Relaxed point defects in YBi15O24 (Pm)

Each is one defect in a periodic cell, named by the atoms that it adds and removes. Nearby atoms may have rearranged, and its site needn't be the most stable one. Unless it was free, the lattice is the bulk crystal's, which may come from another functional.

One interstitial Cu atom (Bi30CuO48Y2, charge +1), loosely relaxed in r2SCAN:
81
Lattice="7.8557 -7.6795 -0.0166 7.8557 7.6795 -0.0166 -0.1985 0 11.3082" pbc="T T T"
Bi 11.908 -0.127 0.05
Bi 4.116 -0.27 0.05
Bi 4.208 3.797 0.143
Bi 8.308 3.902 0.137
Bi 8.279 -3.321 0.214
Bi 4.17 -4 0.327
O 13.71 -0.046 1.102
O 5.898 0.063 1.093
O 3.211 1.549 1.113
O 8.604 -1.51 1.296
O 11.317 1.544 1.327
O 8.477 5.913 1.328
O 11.571 -1.72 1.508
O 3.698 -1.657 1.606
O 8.271 1.501 1.612
O 8.216 -6.453 1.751
O 9.911 3.763 2.04
O 9.721 -3.871 2.079
Bi 6.247 -5.897 2.812
Bi 5.978 5.774 2.835
Bi 6.036 -1.919 2.941
Bi 6.201 1.848 2.855
Bi 9.893 1.862 2.949
Bi 10.041 -2.006 3.036
Bi 1.987 1.911 3.045
Bi 9.86 5.665 2.954
O 13.935 -0.056 3.859
O 6.139 -0.021 3.862
O 12.21 -2.314 4.174
O 7.815 -5.445 4.253
O 7.662 -2.352 4.328
O 4.547 2.232 4.322
O 7.744 2.211 4.313
O 7.619 5.261 4.271
O 4.542 -2.256 4.414
O 12.55 2.224 4.524
O 10.039 -3.85 4.847
O 10.057 3.818 4.848
Bi 0.194 -0.056 5.626
Bi 8.062 -0.093 5.617
Bi 4.301 0.009 5.681
Bi 12.172 0.173 5.741
Bi 4.124 3.798 5.731
Bi 4.102 -3.861 5.836
Bi 8.159 3.792 5.806
Bi 8.171 -3.905 5.859
O 6.205 -0.012 6.664
O 14.083 0.097 6.691
O 8.801 -6.14 6.862
O 8.527 -1.698 7.013
O 8.717 1.462 7.037
O 8.506 6.034 7.036
O 4.041 1.679 7.092
O 11.78 -1.469 7.292
O 3.846 -1.374 7.403
O 11.894 1.644 7.353
O 10.074 -3.837 7.662
O 10.02 3.833 7.702
Bi 6.135 1.894 8.443
Bi 2.376 1.897 8.49
Bi 5.93 5.738 8.508
Bi 6.08 -5.859 8.633
Bi 2.061 -1.946 8.627
Bi 10.015 -1.918 8.551
Bi 5.928 -1.835 8.569
Bi 10.045 1.952 8.659
O 13.756 -0.078 9.474
O 5.873 0.072 9.486
O 4.511 2.558 9.744
O 7.814 2.015 9.946
O 7.719 5.52 9.93
O 7.988 -6.043 10.037
O 7.759 -1.833 9.952
O 12.475 2.228 10.142
O 12.501 -2.244 10.198
O 4.707 -2.334 10.288
O 9.961 -3.567 10.54
O 10.021 3.865 10.515
Cu 1.569 1.726 11.246
Y 7.525 0.127 11.254
Y 7.465 7.47 11.266

One interstitial Cu atom (Bi30CuO48Y2, charge +3), relaxed in r2SCAN:
81
Lattice="7.8557 -7.6795 -0.0166 7.8557 7.6795 -0.0166 -0.1985 0 11.3082" pbc="T T T"
Bi 4.137 -0.096 0.034
Bi 11.956 0.141 0.134
Y 7.759 -0.154 0.165
Bi 8.41 4.356 0.221
Bi 8.396 -3.995 0.278
Bi 4.234 3.642 0.257
Bi 4.219 -3.802 0.386
O 13.816 0.089 1.088
O 5.866 0.037 1.191
O 3.545 1.622 1.321
O 8.628 6.2 1.275
O 8.396 -5.917 1.389
O 8.341 -1.817 1.488
O 11.554 -1.547 1.45
O 3.748 -1.672 1.597
O 11.417 1.601 1.557
O 8.238 1.353 1.753
O 10.045 -3.847 1.972
O 9.778 3.882 2.078
Bi 13.793 -1.81 2.791
Bi 6.19 1.846 2.803
Bi 6.022 -1.861 2.895
Bi 10.019 -1.935 2.912
Bi 2.166 1.936 2.939
Bi 5.946 -5.753 2.953
Bi 2.201 -1.917 3.066
Bi 9.803 1.986 3.067
O 6.076 0.017 3.893
O 13.802 0.019 3.859
O 12.176 -2.353 4.084
O 4.327 -2.229 4.273
O 4.352 2.192 4.276
O 7.495 5.445 4.345
O 7.557 -5.382 4.383
O 7.674 2.326 4.353
O 12.316 2.28 4.459
O 7.42 -2.211 4.604
O 9.935 -3.803 4.773
O 9.954 3.974 4.843
Bi 7.97 -0.156 5.497
Bi 0.109 0.075 5.51
Bi 4.03 3.833 5.645
Bi 4.281 0.068 5.706
Bi 4.005 -3.728 5.828
Bi 12.069 0.159 5.768
Bi 8.048 3.976 5.784
Bi 8.136 -3.92 5.894
O 14.037 0.125 6.645
O 6.189 0.196 6.637
O 8.71 -6.076 6.9
O 8.537 6.163 6.944
O 11.895 -1.556 7.207
O 8.386 -1.475 7.208
O 3.945 -1.539 7.283
O 8.851 1.1 7.332
O 3.984 1.571 7.335
O 11.835 1.653 7.305
O 10.121 -3.867 7.661
O 9.915 3.917 7.65
Bi 6.118 5.895 8.376
Bi 2.098 -1.824 8.514
Cu 8.365 -0.195 8.538
Bi 5.804 1.802 8.49
Bi 6.03 -5.773 8.558
Bi 5.97 -1.962 8.64
Bi 2.096 1.932 8.642
Bi 10.51 -2.141 8.805
Bi 10.228 2.125 8.78
O 5.748 -0.045 9.475
O 13.74 0.005 9.474
O 12.463 -2.701 9.735
O 7.941 -1.594 9.737
O 8.35 1.104 9.841
O 7.873 -5.695 9.899
O 7.845 5.833 9.929
O 4.499 2.074 10.191
O 12.509 2.375 10.164
O 10.049 -3.902 10.487
O 4.995 -2.288 10.512
O 10.084 4.129 10.533
Y 7.554 -7.547 11.227

One interstitial Cu atom (Bi30CuO48Y2, charge -1), loosely relaxed in r2SCAN:
81
Lattice="7.8557 -7.6795 -0.0166 7.8557 7.6795 -0.0166 -0.1985 0 11.3082" pbc="T T T"
Bi 4.242 -0.004 0.104
Bi 11.982 -0.009 0.147
Bi 8.318 -3.518 0.248
Bi 4.215 3.845 0.237
Bi 4.222 -3.874 0.251
Bi 8.326 3.629 0.254
O 13.854 -0.02 1.049
O 6.12 0.015 1.201
O 8.69 -1.551 1.279
O 8.652 1.582 1.302
O 8.467 6.086 1.402
O 8.369 -6.196 1.535
O 3.652 1.605 1.489
O 3.718 -1.586 1.553
O 11.663 -1.591 1.604
O 11.646 1.574 1.58
O 9.886 -3.836 2.04
O 9.936 3.831 2.037
Bi 6.17 -5.822 2.827
Bi 6.105 5.8 2.839
Bi 2.038 -1.909 2.945
Bi 5.982 -1.87 2.912
Bi 6.001 1.871 2.914
Bi 9.994 -1.955 2.996
Bi 2.033 1.906 2.96
Bi 9.982 1.94 2.975
O 14.031 -0.008 3.815
O 6.022 -0.001 3.901
O 7.74 -2.297 4.191
O 7.741 2.299 4.187
O 7.76 -5.397 4.286
O 7.748 5.39 4.266
O 12.445 -2.293 4.356
O 12.486 2.266 4.394
O 4.587 -2.237 4.494
O 4.592 2.221 4.5
O 10.067 -3.815 4.797
O 10.069 3.812 4.794
Bi 8.023 -0.003 5.603
Bi 12.138 0.02 5.605
Bi 0.186 0.007 5.696
Bi 4.275 0.01 5.743
Bi 8.171 -3.804 5.777
Bi 8.171 3.82 5.763
Bi 4.066 -3.904 5.863
Bi 4.059 3.886 5.877
O 13.998 0.008 6.622
O 6.189 -0.003 6.66
O 8.528 -1.541 7.017
O 8.512 1.543 7.023
O 8.415 -6.047 7.089
O 11.724 -1.515 7.145
O 8.433 6.057 7.08
O 11.705 1.507 7.164
O 3.98 -1.454 7.445
O 3.976 1.483 7.408
O 10.065 -3.721 7.537
O 10.058 3.723 7.549
Bi 5.999 -1.903 8.529
Bi 10.044 -1.883 8.524
Bi 6.013 1.917 8.532
Bi 10.01 1.888 8.535
Bi 5.998 5.795 8.526
Bi 5.995 -5.818 8.554
Cu 3.3 0.028 8.659
Bi 9.669 -5.581 8.817
Bi 9.698 5.593 8.799
O 6.002 0.006 9.46
O 13.781 -0.019 9.474
O 7.702 -5.672 9.995
O 12.365 -2.324 10.028
O 7.806 -1.991 9.974
O 7.797 2.041 9.97
O 7.699 5.621 9.973
O 12.371 2.275 10.074
O 4.717 -2.311 10.227
O 4.701 2.285 10.219
O 9.976 -3.744 10.56
O 9.988 3.774 10.562
Y 7.629 0.032 11.222
Y 15.484 -0.015 11.252

One interstitial Cu atom (Bi30CuO48Y2, atomic moments summing to 0.7 μB), loosely relaxed in r2SCAN:
81
Lattice="7.8557 -7.6795 -0.0166 7.8557 7.6795 -0.0166 -0.1985 0 11.3082" pbc="T T T"
Bi 4.225 -0.011 0.136
Bi 4.224 -3.879 0.236
Bi 8.316 -3.526 0.239
Bi 11.971 -0.011 0.152
Bi 8.325 3.656 0.242
Bi 4.216 3.834 0.217
O 13.844 -0.018 1.056
O 6.089 0.017 1.151
O 8.685 -1.554 1.268
O 8.621 1.594 1.304
O 8.474 6.092 1.389
O 8.352 -6.199 1.542
O 3.643 1.603 1.48
O 3.73 -1.579 1.572
O 11.659 -1.598 1.601
O 11.624 1.581 1.564
O 9.873 -3.838 2.041
O 9.924 3.835 2.038
Bi 6.17 -5.825 2.832
Bi 6.094 5.803 2.844
Bi 2.025 -1.913 2.947
Bi 5.982 -1.882 2.913
Bi 6.007 1.88 2.915
Bi 9.983 -1.951 2.987
Bi 2.021 1.913 2.96
Bi 9.962 1.936 2.963
O 14.017 -0.009 3.825
O 6.04 -0.002 3.873
O 7.743 -2.299 4.185
O 7.74 2.302 4.184
O 7.768 -5.406 4.286
O 7.755 5.397 4.261
O 12.447 -2.302 4.362
O 12.495 2.265 4.41
O 4.604 -2.245 4.506
O 4.604 2.223 4.506
O 10.057 -3.803 4.829
O 10.06 3.799 4.823
Bi 8.031 -0.002 5.612
Bi 12.123 0.023 5.62
Bi 0.172 0.011 5.7
Bi 4.277 0.009 5.727
Bi 8.15 -3.797 5.772
Bi 8.152 3.822 5.76
Bi 4.068 -3.908 5.855
Bi 4.062 3.884 5.867
O 6.186 -0.004 6.644
O 13.988 0.007 6.638
O 8.532 -1.551 7.022
O 8.508 1.549 7.037
O 8.424 -6.053 7.107
O 11.7 -1.54 7.143
O 8.45 6.065 7.091
O 11.678 1.527 7.166
O 3.959 -1.452 7.444
O 3.957 1.488 7.39
O 9.995 -3.755 7.62
O 9.985 3.758 7.626
Bi 6.001 -5.823 8.55
Bi 6.031 -1.914 8.531
Bi 10.039 -1.878 8.55
Bi 6.047 1.929 8.528
Bi 6.005 5.796 8.519
Bi 9.997 1.886 8.563
Cu 3.449 0.04 8.686
Bi 9.7 -5.589 8.791
Bi 9.732 5.604 8.772
O 6.029 0.008 9.439
O 13.796 -0.021 9.481
O 7.734 5.611 9.943
O 7.74 -5.662 9.967
O 12.362 -2.338 10.009
O 7.82 -1.994 9.964
O 7.81 2.049 9.961
O 12.371 2.273 10.066
O 4.755 -2.313 10.234
O 4.727 2.276 10.215
O 9.973 -3.778 10.537
O 9.989 3.805 10.54
Y 7.627 0.036 11.211
Y 15.465 -0.012 11.262

One interstitial Cu atom (Bi30CuO48Y2, charge +2, atomic moments summing to 0.9 μB), loosely relaxed in r2SCAN:
81
Lattice="7.8557 -7.6795 -0.0166 7.8557 7.6795 -0.0166 -0.1985 0 11.3082" pbc="T T T"
Cu 9.521 -5.742 0.037
Bi 4.116 -0.251 0.075
Bi 11.901 -0.107 0.097
Bi 4.26 3.802 0.106
Bi 8.306 3.865 0.156
Bi 4.172 -3.975 0.325
Bi 8.221 -3.235 0.269
O 13.736 -0.1 1.098
O 5.899 0.109 1.089
O 3.278 1.707 1.059
O 8.64 -1.445 1.304
O 8.474 5.894 1.327
O 8.487 -6.47 1.51
O 11.558 -1.742 1.494
O 11.452 1.558 1.452
O 8.319 1.531 1.596
O 3.711 -1.585 1.672
O 9.945 3.773 2.048
O 9.671 -3.834 2.116
Bi 5.981 5.745 2.838
Bi 6.162 -5.892 2.872
Bi 6.214 1.858 2.86
Bi 6.003 -1.909 2.957
Bi 9.917 1.881 2.979
Bi 9.825 5.667 2.969
Bi 10.046 -1.983 3.054
Bi 2.064 1.952 3.059
O 13.959 -0.075 3.853
O 6.124 -0.013 3.871
O 7.853 -5.49 4.187
O 12.226 -2.284 4.211
O 7.649 5.213 4.235
O 7.67 -2.359 4.303
O 7.74 2.175 4.343
O 4.508 2.259 4.265
O 4.559 -2.239 4.471
O 12.601 2.273 4.465
O 10.049 -3.854 4.838
O 10.074 3.781 4.859
Bi 0.193 -0.068 5.645
Bi 8.055 -0.111 5.622
Bi 4.293 -0.041 5.675
Bi 12.16 0.134 5.739
Bi 4.131 3.786 5.729
Bi 8.171 -3.904 5.825
Bi 8.167 3.772 5.813
Bi 4.102 -3.869 5.868
O 6.192 -0.06 6.672
O 14.066 0.048 6.698
O 8.798 -6.171 6.892
O 8.511 -1.752 6.994
O 8.498 6.001 7.035
O 8.689 1.439 7.064
O 4.035 1.658 7.068
O 11.709 -1.446 7.248
O 11.878 1.65 7.305
O 3.836 -1.42 7.407
O 10.094 -3.868 7.639
O 10.031 3.815 7.703
Bi 6.175 1.889 8.409
Bi 10.009 -1.955 8.535
Bi 2.419 1.881 8.471
Bi 5.875 5.738 8.498
Bi 2.041 -1.968 8.627
Bi 5.917 -1.819 8.587
Bi 6.099 -5.864 8.651
Bi 10.069 1.931 8.651
O 13.726 -0.083 9.484
O 5.858 0.092 9.488
O 4.538 2.628 9.667
O 7.814 2.028 9.938
O 7.63 5.469 9.938
O 7.778 -1.799 9.975
O 7.955 -6.05 10.066
O 12.268 -2.205 10.065
O 12.462 2.284 10.111
O 4.71 -2.267 10.342
O 10.018 3.855 10.523
O 9.896 -3.871 10.618
Y 7.527 0.169 11.248
Y 7.462 7.42 11.241

N in place of one O atom (Bi30NO47Y2, charge -1), loosely relaxed in r2SCAN:
80
Lattice="7.8557 -7.6795 -0.0166 7.8557 7.6795 -0.0166 -0.1985 0 11.3082" pbc="T T T"
Bi 4.209 -3.848 0.173
Bi 4.136 0.031 0.177
Bi 11.988 -0.049 0.159
Bi 4.166 3.83 0.234
Bi 8.299 3.865 0.171
Bi 8.308 -3.798 0.254
O 13.87 -0.032 1.045
O 6.017 0.019 1.064
O 8.667 6.17 1.298
O 8.426 -6.056 1.432
O 8.479 -1.659 1.375
O 8.617 1.473 1.361
O 3.813 -1.598 1.581
O 11.637 -1.626 1.589
O 3.76 1.605 1.592
O 11.65 1.575 1.555
O 9.917 -3.85 1.965
O 9.959 3.83 2.033
Bi 6.083 -5.815 2.846
Bi 2.105 -1.928 2.942
Bi 6.061 -1.881 2.855
Bi 6.067 1.872 2.874
Bi 9.96 1.911 2.935
Bi 6.042 5.793 2.868
Bi 9.882 -2 3.041
Bi 2.016 1.976 3.05
O 6.138 -0.007 3.822
O 13.992 -0.008 3.8
O 7.747 -5.413 4.225
O 7.751 -2.287 4.206
O 7.784 2.282 4.224
O 7.782 5.379 4.205
O 4.642 -2.26 4.445
O 12.524 -2.235 4.438
O 12.504 2.251 4.429
O 4.692 2.229 4.468
N 10.073 -3.844 4.714
O 10.089 3.838 4.869
Bi 8.19 -3.841 5.739
Bi 0.146 -0.012 5.694
Bi 4.224 0.017 5.701
Bi 8.004 0.014 5.685
Bi 12.078 -0.004 5.682
Bi 8.156 3.842 5.731
Bi 4.121 -3.851 5.846
Bi 4.049 3.835 5.838
O 13.972 -0.002 6.643
O 6.116 0.009 6.662
O 8.484 -6.117 7.103
O 8.477 -1.557 7.118
O 8.472 1.583 7.119
O 8.476 6.099 7.115
O 3.784 -1.539 7.22
O 11.633 -1.532 7.217
O 3.773 1.538 7.231
O 11.627 1.548 7.19
O 9.971 -3.838 7.726
O 10.023 3.841 7.705
Bi 6.072 -1.877 8.548
Bi 6.08 -5.806 8.561
Bi 2.168 -1.937 8.619
Bi 9.995 -1.938 8.625
Bi 2.13 1.941 8.642
Bi 6.023 1.907 8.579
Bi 10.021 1.941 8.608
Bi 6.015 5.772 8.567
O 6.017 0.01 9.485
O 13.863 -0.019 9.469
O 7.732 -5.641 9.984
O 4.528 -2.308 10.037
O 7.722 -2.059 9.991
O 7.669 2.132 10.033
O 12.373 2.282 10.024
O 7.663 5.543 10.023
O 12.351 -2.307 10.052
O 4.493 2.284 10.077
O 9.961 -3.827 10.517
O 9.978 3.843 10.502
Y 7.629 -7.643 11.265
Y 7.629 -0.025 11.266

N in place of one O atom (Bi30NO47Y2, charge +1), loosely relaxed in r2SCAN:
80
Lattice="7.8557 -7.6795 -0.0166 7.8557 7.6795 -0.0166 -0.1985 0 11.3082" pbc="T T T"
Bi 4.248 -3.597 0.125
Bi 8.31 -4.058 0.24
Y 7.916 -0.303 0.16
Bi 4.164 -0.018 0.206
Bi 11.946 0.068 0.19
Bi 4.193 3.951 0.203
Bi 8.377 4.183 0.245
O 13.845 -0.071 1.063
O 6.017 -0.065 1.181
O 8.765 -6.232 1.273
O 8.858 1.268 1.275
O 8.47 6.028 1.325
O 11.333 -1.587 1.397
O 3.625 -1.651 1.497
O 8.234 -1.874 1.652
O 3.906 1.499 1.803
O 11.789 1.56 1.761
O 9.817 3.82 2.039
O 10.003 -3.917 2.069
Bi 5.984 1.855 2.842
Bi 5.977 -5.765 2.928
Bi 6.085 -1.907 2.904
Bi 9.947 1.888 2.946
Bi 6.027 5.817 2.891
Bi 9.855 -2.038 3.034
Bi 2.122 1.867 3.003
Bi 2.023 -1.987 3.055
O 13.914 0.009 3.849
O 6.087 -0.003 3.875
O 7.713 5.317 4.14
O 7.804 2.166 4.215
O 7.777 -5.477 4.301
O 7.639 -2.34 4.385
O 12.351 -2.171 4.383
O 4.464 -2.084 4.446
O 4.684 2.377 4.471
O 12.563 2.366 4.537
O 10.053 3.968 4.813
O 10.024 -3.794 4.871
Bi 7.997 -0.033 5.613
Bi 4.253 0.064 5.601
Bi 0.123 -0.007 5.666
Bi 12.052 0.114 5.663
Bi 8.158 3.666 5.737
Bi 8.124 -3.983 5.823
Bi 4.033 -3.602 5.912
Bi 4.048 4.003 5.852
O 13.948 0.051 6.639
O 6.131 0.166 6.628
O 8.888 1.662 6.736
O 8.682 -6.115 6.978
O 3.626 -1.527 7.013
O 11.547 -1.52 7.11
O 8.291 6.135 7.192
O 8.339 -1.502 7.275
O 3.895 1.452 7.437
O 11.768 1.518 7.355
O 9.984 -3.814 7.742
O 9.987 3.927 7.656
Bi 5.734 1.94 8.402
Bi 5.931 -5.726 8.472
Bi 2.085 -1.819 8.527
Bi 10.052 1.995 8.548
Bi 6.002 5.906 8.505
Bi 6.332 -1.784 8.574
Bi 9.976 -1.897 8.658
Bi 2.069 1.997 8.746
O 7.964 0.655 9.429
O 13.748 0.096 9.472
N 6.579 0.238 9.482
O 12.299 2.59 9.852
O 7.746 -5.638 9.952
O 12.337 -2.236 10.045
O 7.683 5.715 9.99
O 7.827 -2.258 10.06
O 4.497 2.322 10.104
O 4.727 -1.957 10.231
O 9.99 4.127 10.485
O 9.979 -3.924 10.551
Y 15.413 0.031 11.187

N in place of one O atom (Bi30NO47Y2, charge +3), loosely relaxed in r2SCAN:
80
Lattice="7.8557 -7.6795 -0.0166 7.8557 7.6795 -0.0166 -0.1985 0 11.3082" pbc="T T T"
Bi 4.118 -0.131 0.034
Bi 11.907 -0.081 0.027
Y 7.769 -0.023 0.009
Bi 8.264 3.911 0.077
Bi 4.15 -3.848 0.224
Bi 8.181 -3.684 0.155
Bi 3.959 3.843 0.554
O 13.712 -0.091 1.077
O 5.905 -0.042 1.107
O 11.321 1.616 1.178
O 3.497 1.689 1.222
O 11.234 -1.632 1.32
O 3.527 -1.636 1.388
O 8.282 6 1.419
O 8.227 -1.716 1.495
O 8.304 -6.32 1.561
O 8.299 1.351 1.666
O 9.785 -3.876 2.02
O 9.839 3.795 1.962
Bi 6.252 -5.848 2.844
Bi 6.126 -1.882 2.807
Bi 6.111 5.787 2.824
Bi 2.023 1.856 2.911
Bi 6.276 1.875 2.894
Bi 9.947 1.893 2.894
Bi 9.806 5.692 2.894
Bi 9.762 -1.995 3.019
O 14.055 -0.043 3.825
O 6.18 -0.029 3.851
O 7.858 -5.452 4.223
O 7.744 -2.334 4.21
O 7.756 5.294 4.186
O 7.866 2.229 4.308
O 12.453 -2.259 4.384
O 12.563 2.26 4.387
O 4.675 -2.126 4.549
O 4.712 2.233 4.463
O 10.05 -3.802 4.824
O 10.134 3.852 4.796
Bi 4.424 -0.198 5.514
Bi 8.131 -0.056 5.638
Bi 12.144 -0.039 5.623
Bi 0.196 0.005 5.652
Bi 4.12 3.858 5.741
Bi 4.139 -3.95 5.83
Bi 8.176 -3.847 5.841
Bi 8.25 3.898 5.757
O 14.022 -0.056 6.628
O 6.237 -0.005 6.632
O 8.602 5.996 6.943
O 8.535 -1.731 6.951
O 8.464 -6.175 7.13
O 11.777 1.564 7.143
O 11.673 -1.578 7.167
O 8.596 1.283 7.322
O 3.934 -1.325 7.401
O 10.127 3.823 7.648
O 9.794 -3.927 7.718
Bi 6.708 1.809 8.342
Bi 6.057 -5.893 8.389
Bi 10.002 -1.98 8.531
Bi 5.987 5.731 8.541
Bi 2.161 -1.93 8.569
Bi 5.939 -1.822 8.584
Bi 10.323 2.014 8.751
Bi 9.694 -5.683 8.891
O 4.281 2.714 8.963
O 13.762 -0.02 9.47
O 6.073 0.108 9.472
O 12.384 2.551 9.799
O 7.784 -5.656 9.944
N 4.956 3.316 9.879
O 12.322 -2.48 9.956
O 7.756 -2.036 10.045
O 7.698 5.624 9.994
O 7.978 1.941 10.071
O 4.576 -2.152 10.213
O 9.981 3.939 10.443
O 9.908 -3.923 10.542
Y 15.348 -0.06 11.264

N in place of one O atom (Bi30NO47Y2, atomic moments summing to 0.7 μB), loosely relaxed in r2SCAN:
80
Lattice="7.8557 -7.6795 -0.0166 7.8557 7.6795 -0.0166 -0.1985 0 11.3082" pbc="T T T"
Bi 8.283 -3.505 0.128
Bi 4.101 -0.218 0.124
Bi 11.985 -0.237 0.106
Bi 4.166 -4.021 0.19
Bi 4.162 3.703 0.194
Bi 8.294 4.136 0.17
O 5.948 0.024 1.063
O 13.816 0.047 1.066
O 8.707 -1.515 1.224
O 11.267 1.55 1.215
O 8.726 6.136 1.25
O 3.477 1.524 1.354
O 8.273 -6.285 1.731
O 3.833 -1.67 1.658
O 11.693 -1.66 1.67
O 8.229 1.462 1.682
O 9.845 -3.847 1.94
O 9.899 3.818 2.035
Bi 5.975 -1.928 2.837
Bi 6.243 -5.859 2.87
Bi 6.208 1.813 2.856
Bi 9.929 1.887 2.899
Bi 6.034 5.752 2.897
Bi 2.06 -1.978 3.024
Bi 9.865 -1.992 2.985
Bi 2.074 1.965 2.951
O 6.152 -0.068 3.831
O 14.042 -0.055 3.842
O 7.802 -2.428 4.064
O 7.844 5.292 4.128
O 7.747 -5.454 4.379
O 4.651 -2.368 4.433
O 12.467 2.107 4.418
O 7.723 2.238 4.371
O 12.619 -2.347 4.516
O 4.649 2.094 4.499
N 10.119 -3.838 4.79
O 10.086 3.787 4.851
Bi 12.133 -0.085 5.664
Bi 4.264 -0.035 5.677
Bi 0.189 0.109 5.709
Bi 8.026 0.148 5.663
Bi 4.121 -4.039 5.827
Bi 8.159 -3.742 5.788
Bi 8.191 3.899 5.799
Bi 4.156 3.652 5.893
O 6.149 0.033 6.666
O 14.013 0.037 6.664
O 8.667 -1.586 6.914
O 11.514 1.553 7.04
O 8.59 6.092 7.015
O 3.653 1.559 7.084
O 8.408 -6.108 7.241
O 8.423 1.597 7.198
O 11.806 -1.483 7.394
O 3.929 -1.44 7.43
O 10.013 -3.828 7.708
O 10.033 3.858 7.693
Bi 6.203 -5.788 8.527
Bi 6.157 1.914 8.543
Bi 2.114 -1.923 8.634
Bi 9.968 -1.907 8.577
Bi 5.89 -1.848 8.555
Bi 10.132 1.976 8.633
Bi 5.955 5.821 8.569
Bi 2.238 1.976 8.676
O 5.947 0.047 9.494
O 13.825 0.037 9.488
O 4.407 2.435 9.823
O 12.26 2.443 9.764
O 7.789 -1.923 9.94
O 7.783 5.725 9.982
O 7.679 -5.572 10.101
O 7.641 2.141 10.094
O 4.648 -2.261 10.263
O 12.571 -2.28 10.276
O 9.972 -3.705 10.475
O 9.966 3.936 10.496
Y 7.594 -7.592 11.286
Y 7.572 0.125 11.253

N in place of one O atom (Bi30NO47Y2, charge +2, atomic moments summing to 0.7 μB), loosely relaxed in r2SCAN:
80
Lattice="7.8557 -7.6795 -0.0166 7.8557 7.6795 -0.0166 -0.1985 0 11.3082" pbc="T T T"
Bi 4.122 -0.266 0.113
Bi 11.953 0.03 0.093
Bi 8.305 4.024 0.139
Bi 8.281 -3.333 0.171
Bi 4.148 -3.961 0.364
Bi 3.92 3.626 0.592
O 13.792 0.025 1.072
O 5.92 0.076 1.103
O 3.375 1.624 1.238
O 8.683 6.047 1.196
O 8.666 -1.527 1.296
O 11.307 1.603 1.328
O 11.619 -1.561 1.599
O 8.221 -6.329 1.732
O 3.795 -1.615 1.706
O 8.239 1.507 1.651
O 9.896 3.803 2.045
O 9.86 -3.849 2.072
Bi 5.97 5.805 2.809
Bi 6.227 -5.86 2.853
Bi 6.167 1.829 2.881
Bi 2.011 -1.979 2.996
Bi 6.008 -1.916 2.968
Bi 1.963 1.903 3.029
Bi 9.841 1.907 2.983
Bi 10.027 -1.951 3.066
O 6.147 -0.024 3.893
O 13.959 -0.044 3.858
O 12.271 -2.432 4.15
O 7.712 5.283 4.179
O 7.805 -5.468 4.32
O 7.717 -2.314 4.319
O 7.784 2.233 4.286
O 4.545 -2.272 4.453
O 4.66 2.156 4.537
O 12.584 2.227 4.558
O 10.066 3.793 4.849
O 10.035 -3.846 4.863
Bi 8.028 -0.066 5.615
Bi 0.198 0.06 5.616
Bi 12.113 0.18 5.702
Bi 8.149 3.794 5.744
Bi 4.258 0.108 5.767
Bi 4.093 3.82 5.822
Bi 4.095 -3.868 5.875
Bi 8.177 -3.821 5.893
O 6.188 -0.013 6.703
O 14.057 0.111 6.654
O 8.729 -6.063 6.936
O 8.613 -1.625 7.022
O 8.552 1.558 7.048
O 11.792 -1.518 7.194
O 11.687 1.618 7.248
O 8.434 6.247 7.22
O 3.952 1.648 7.292
O 3.859 -1.416 7.45
O 9.974 -3.825 7.689
O 9.921 3.89 7.704
Bi 6.299 5.89 8.215
Bi 6.174 1.923 8.407
Bi 10.111 -1.899 8.521
Bi 5.903 -1.761 8.591
Bi 2.134 1.962 8.634
Bi 9.934 1.979 8.627
Bi 6.049 -5.856 8.673
Bi 2.123 -1.926 8.702
O 13.709 -0.145 9.476
O 5.806 0.155 9.54
O 4.755 4.348 9.48
O 7.899 -5.93 9.856
O 7.842 2.029 9.938
N 4.791 3.082 9.897
O 7.709 5.609 9.939
O 7.77 -1.795 9.975
O 4.674 -2.27 10.321
O 12.521 2.188 10.272
O 10.019 3.902 10.514
O 9.968 -3.65 10.568
Y 15.435 0.004 11.251
Y 7.552 0.15 11.274

One interstitial F atom (Bi30FO48Y2, charge -1), loosely relaxed in r2SCAN:
81
Lattice="7.8557 -7.6795 -0.0166 7.8557 7.6795 -0.0166 -0.1985 0 11.3082" pbc="T T T"
Bi 4.117 -3.937 0.121
Bi 4.096 -0.079 0.123
Bi 12.043 -0.069 0.056
Bi 8.186 -3.757 0.186
Bi 4.096 3.761 0.153
Bi 8.212 4.019 0.186
O 13.894 -0.019 1.138
O 5.928 0.051 1.081
O 8.727 6.141 1.233
O 3.52 1.625 1.312
O 11.433 1.62 1.297
O 8.459 -1.621 1.358
O 11.561 -1.637 1.466
O 8.349 -6.21 1.607
O 3.817 -1.625 1.584
O 8.323 1.425 1.643
O 9.939 -3.853 2.023
O 9.957 3.822 2.022
Bi 6.255 -5.845 2.839
Bi 6.064 -1.881 2.815
Bi 6.284 1.855 2.804
Bi 9.882 -1.936 2.905
Bi 9.967 1.913 2.924
Bi 6.053 5.782 2.886
Bi 2.1 -1.952 2.951
Bi 2.087 1.927 2.962
O 6.223 -0.013 3.802
O 14.048 -0.022 3.847
O 7.797 -2.363 4.15
O 7.818 5.327 4.127
O 7.813 -5.415 4.29
O 7.823 2.28 4.274
O 4.656 -2.264 4.401
O 12.515 -2.266 4.429
O 4.68 2.213 4.407
O 12.534 2.22 4.39
O 10.097 -3.833 4.829
O 10.113 3.817 4.832
Bi 4.26 0.005 5.566
Bi 12.085 0.005 5.607
Bi 0.162 0.047 5.734
Bi 8.028 0.068 5.707
Bi 4.149 -3.916 5.804
Bi 8.189 -3.755 5.762
Bi 4.117 3.722 5.822
Bi 8.209 3.889 5.769
O 6.102 0.029 6.613
O 13.949 0.018 6.625
O 8.468 -1.612 7.036
O 3.634 1.592 6.981
O 11.577 1.634 7.009
O 8.45 6.073 7.062
O 3.789 -1.384 7.249
O 8.373 1.62 7.168
O 8.324 -6.15 7.256
O 11.659 -1.397 7.279
O 10.051 -3.882 7.63
O 10.083 3.927 7.619
Bi 6.168 -5.792 8.498
Bi 5.924 -1.874 8.507
Bi 5.933 5.804 8.495
Bi 10.023 -1.98 8.608
Bi 2.189 -1.894 8.597
Bi 2.259 1.936 8.604
Bi 6.097 1.921 8.558
Bi 10.127 2.024 8.581
O 13.891 0.008 9.429
O 6.016 0.013 9.454
O 4.322 2.33 9.828
O 12.239 2.365 9.813
O 4.34 -2.305 9.927
O 12.233 -2.35 9.922
O 7.574 -5.579 10.13
O 7.457 -2.186 10.067
O 7.515 5.59 10.071
O 7.439 2.222 10.18
F 9.559 0.045 10.285
O 9.864 -3.846 10.499
O 9.875 3.891 10.479
Y 7.61 0.017 11.253
Y 15.451 0.031 11.261
